Relaxed surfaces of CuCd2GaTe4 (I-42m)

Miller indices refer to the conventional cell with roughly a = 6.3 Å, c = 12.7 Å. A slab's termination, or an adsorbate's site, needn't be the most stable one. Unless it was free, the lattice is the bulk crystal's, which may come from another functional.

A (110) slab (6 Cd, 3 Cu, 3 Ga and 12 Te atoms), relaxed in r2SCAN+rVV10 with the first 8 atoms held:
24
Lattice="7.706 0 0 -2.6897 7.2214 0 0 0 25.4059" pbc="T T F"
Ga 0 0 11.586
Te 0.105 2.646 11.586
Cu 2.508 3.611 11.586
Te 2.573 6.199 11.586
Te 3.677 2.799 13.749
Cd 3.853 0 13.785
Cd -1.345 3.611 13.785
Te -1.521 6.409 13.82
Te 0.032 2.638 6.941
Te 2.555 6.271 6.941
Cu 7.326 0.264 7.777
Ga 2.168 3.847 7.755
Cd -1.261 3.554 9.268
Cd 1.246 7.162 9.268
Te -1.473 6.376 9.408
Te 3.745 2.751 9.497
Te 0.066 2.54 15.979
Ga 2.483 3.628 15.972
Te 2.659 6.273 15.979
Cu -2.537 7.115 16.121
Cd 3.378 0.141 17.563
Cd 6.064 4.006 17.563
Te 3.599 2.853 18.194
Te -1.706 6.538 18.487

A (102) slab (10 Cd, 5 Cu, 5 Ga and 20 Te atoms), relaxed in r2SCAN+rVV10:
40
Lattice="6.2174 0 0 0 17.7438 0 0 0 23.5082" pbc="T T F"
Te 1.649 13.154 6.913
Te 1.678 4.241 7.111
Te 1.421 0.109 7.219
Te 1.351 8.974 7.232
Cu 2.68 11.054 7.846
Cd 2.742 15.467 7.827
Cd 2.738 6.715 7.886
Ga 2.793 2.088 8.011
Te 4.734 11.046 9.325
Cd 0.277 13.274 9.313
Cd 0.095 4.439 9.471
Ga 0.076 8.933 9.502
Cu 0.212 17.674 9.503
Te 4.836 2.028 9.567
Te 4.857 15.621 9.611
Te 4.763 6.756 9.726
Cd 3.191 11.17 11.626
Te 1.648 8.812 11.668
Te 1.635 17.642 11.675
Te 1.648 4.575 11.84
Cu 3.148 6.693 11.754
Te 1.635 13.489 11.834
Ga 3.31 15.565 11.754
Cd 3.191 2.217 11.882
Te 4.763 6.631 13.782
Te 4.836 11.359 13.941
Te 4.857 15.509 13.897
Ga 0.076 4.454 14.006
Cd 0.095 8.948 14.037
Cu 0.212 13.457 14.005
Cd 0.277 0.113 14.196
Te 4.734 2.341 14.183
Ga 2.793 11.298 15.497
Cd 2.738 6.672 15.622
Cu 2.68 2.333 15.662
Cd 2.742 15.664 15.681
Te 1.351 4.412 16.276
Te 1.421 13.278 16.289
Te 1.678 9.146 16.397
Te 1.649 0.233 16.595

A (101) slab (12 Cd, 6 Cu, 6 Ga and 24 Te atoms), relaxed in r2SCAN+rVV10:
48
Lattice="6.2174 0 0 0 14.1023 0 0 0 31.1216" pbc="T T F"
Te 1.093 5.018 7.624
Te 4.398 12.047 7.765
Cu 6.188 13.566 8.364
Cd 2.848 3.523 8.94
Te 4.637 7.637 9.018
Cd 5.871 10.09 9.079
Te 1.847 0.758 9.203
Ga 0.069 5.757 9.856
Ga 3.214 12.739 10.006
Te 4.745 3.766 10.861
Te 1.638 10.772 10.853
Cd 0.081 1.452 11.299
Cd 3.226 8.45 11.285
Te 1.621 6.264 11.968
Te 4.792 13.309 12.044
Cu 3.137 4.323 12.804
Cu 0.061 11.339 12.824
Te 1.599 2.369 13.508
Te 4.717 9.395 13.496
Cd 3.146 0.117 14.139
Cd 0.049 7.136 14.113
Te 4.668 4.932 14.805
Te 1.587 11.976 14.8
Ga 0.036 2.955 15.568
Ga 3.145 9.975 15.554
Te 4.696 0.954 16.322
Te 1.559 7.998 16.316
Cd 3.157 5.795 17.009
Cd 0.038 12.813 16.982
Te 1.608 3.535 17.626
Te 4.708 10.561 17.614
Cu 3.169 1.592 18.298
Cu 0.029 8.607 18.317
Te 1.683 13.723 19.078
Te 4.729 6.666 19.154
Cd 0.118 4.48 19.837
Cd 3.19 11.478 19.823
Te 4.746 2.158 20.269
Te 1.637 9.164 20.26
Ga 0.105 0.191 21.115
Ga 3.178 7.173 21.266
Te 4.956 12.172 21.919
Cd 2.762 2.84 22.042
Te 1.528 5.293 22.104
Cd 5.957 9.407 22.182
Cu 3.079 13.467 22.758
Te 1.29 0.883 23.356
Te 4.201 7.912 23.497
